Relaxed structures from a DFT study of Al on Nb's site in Nb (Im-3m)

They can include metastable forms and reference structures, such as a clean host or a free molecule. Learned potentials proposed many of the starting structures, and made any amorphous part.

A periodic cell (AlNb127), relaxed in PBEsol:
128
Lattice="0 13.0859 0 13.0859 0 0 0 0 -13.0859" pbc="T T T"
Nb 3.274 0 -13.084
Nb 6.545 0.004 -13.081
Nb 6.545 3.264 -13.08
Nb 3.265 6.543 -13.075
Nb 9.832 6.538 -13.08
Nb 0.005 9.806 -13.084
Nb 6.549 9.83 -13.065
Nb 0.002 13.076 -13.042
Nb 1.644 1.641 -11.466
Nb 8.195 1.633 -11.451
Nb 11.439 1.638 -11.469
Nb 1.632 4.885 -11.453
Nb 4.91 4.914 -11.453
Nb 8.177 4.91 -11.456
Nb 11.455 4.882 -11.457
Nb 1.647 11.436 -11.458
Nb 11.442 11.432 -11.46
Nb 4.889 1.636 -11.447
Nb 1.634 8.192 -11.445
Nb 4.913 8.181 -11.443
Nb 8.18 8.177 -11.446
Nb 11.458 8.187 -11.448
Nb 4.891 11.46 -11.438
Nb 8.198 11.456 -11.441
Nb 3.221 0.003 -9.813
Nb 6.54 0.006 -9.812
Nb 13.082 3.218 -9.825
Nb 3.268 3.274 -9.82
Nb 6.539 3.275 -9.821
Nb 9.811 3.269 -9.825
Nb -0.001 6.537 -9.821
Nb 3.268 6.546 -9.815
Nb 6.542 6.549 -9.814
Nb 9.816 6.54 -9.82
Nb 3.27 9.818 -9.808
Nb 6.543 9.823 -9.806
Nb 9.815 9.812 -9.813
Nb -0.001 9.856 -9.814
Nb 9.859 13.084 -9.818
Al 13.084 13.083 -9.818
Nb 1.641 1.646 -8.173
Nb 4.885 1.639 -8.185
Nb 8.19 1.635 -8.189
Nb 11.434 1.643 -8.178
Nb 1.627 4.89 -8.191
Nb 4.906 4.918 -8.184
Nb 8.173 4.914 -8.188
Nb 11.45 4.886 -8.194
Nb 1.629 8.197 -8.182
Nb 4.908 8.185 -8.173
Nb 8.175 8.181 -8.177
Nb 11.453 8.192 -8.185
Nb 1.642 11.441 -8.166
Nb 11.438 11.437 -8.17
Nb 4.886 11.463 -8.175
Nb 8.194 11.459 -8.179
Nb 6.539 3.268 -6.561
Nb 13.082 3.269 -6.554
Nb 3.258 6.549 -6.556
Nb 9.825 6.543 -6.56
Nb 13.085 6.54 -6.552
Nb 13.083 13.083 -6.594
Nb 3.268 0.006 -6.541
Nb 6.539 0.008 -6.543
Nb 9.811 0 -6.547
Nb 3.29 3.3 -6.527
Nb 9.788 3.294 -6.531
Nb 6.542 6.551 -6.542
Nb -0.001 9.812 -6.542
Nb 3.293 9.798 -6.513
Nb 6.542 9.835 -6.546
Nb 9.791 9.792 -6.518
Nb 1.63 1.631 -4.93
Nb 4.907 1.643 -4.907
Nb 8.175 1.638 -4.91
Nb 11.454 1.627 -4.935
Nb 1.635 4.91 -4.913
Nb 4.903 4.911 -4.916
Nb 8.184 4.907 -4.92
Nb 11.451 4.905 -4.916
Nb 1.636 8.177 -4.904
Nb 4.904 8.192 -4.906
Nb 8.186 8.187 -4.909
Nb 11.453 8.173 -4.907
Nb 1.632 11.455 -4.921
Nb 4.909 11.46 -4.897
Nb 8.176 11.455 -4.901
Nb 11.455 11.45 -4.925
Nb 3.271 0.003 -3.27
Nb 6.544 0.007 -3.269
Nb 0.002 3.263 -3.282
Nb 3.261 3.264 -3.278
Nb 6.544 3.279 -3.278
Nb 9.828 3.257 -3.283
Nb 0.004 6.537 -3.278
Nb 3.277 6.546 -3.272
Nb 6.548 6.549 -3.272
Nb 9.818 6.54 -3.277
Nb 0.004 9.811 -3.27
Nb 3.264 9.829 -3.264
Nb 6.547 9.82 -3.263
Nb 9.83 9.824 -3.269
Nb 0.002 13.08 -3.275
Nb 9.818 13.083 -3.275
Nb 1.634 1.627 -1.624
Nb 4.911 1.639 -1.64
Nb 8.179 1.636 -1.644
Nb 11.458 1.623 -1.627
Nb 1.639 4.906 -1.645
Nb 4.907 4.907 -1.635
Nb 8.188 4.903 -1.639
Nb 11.456 4.901 -1.649
Nb 1.641 8.173 -1.636
Nb 4.909 8.188 -1.625
Nb 8.19 8.184 -1.628
Nb 11.458 8.169 -1.64
Nb 11.459 11.446 -1.618
Nb 1.636 11.45 -1.616
Nb 4.914 11.457 -1.63
Nb 8.18 11.452 -1.633
Nb 0.002 3.262 -0.011
Nb 3.295 3.294 -0.028
Nb 9.794 3.289 -0.034
Nb 0.005 6.535 -0.003
Nb 6.548 6.547 -0.001
Nb 3.3 9.792 -0.015
Nb 9.796 9.787 -0.02
Nb 9.817 13.081 -0.003
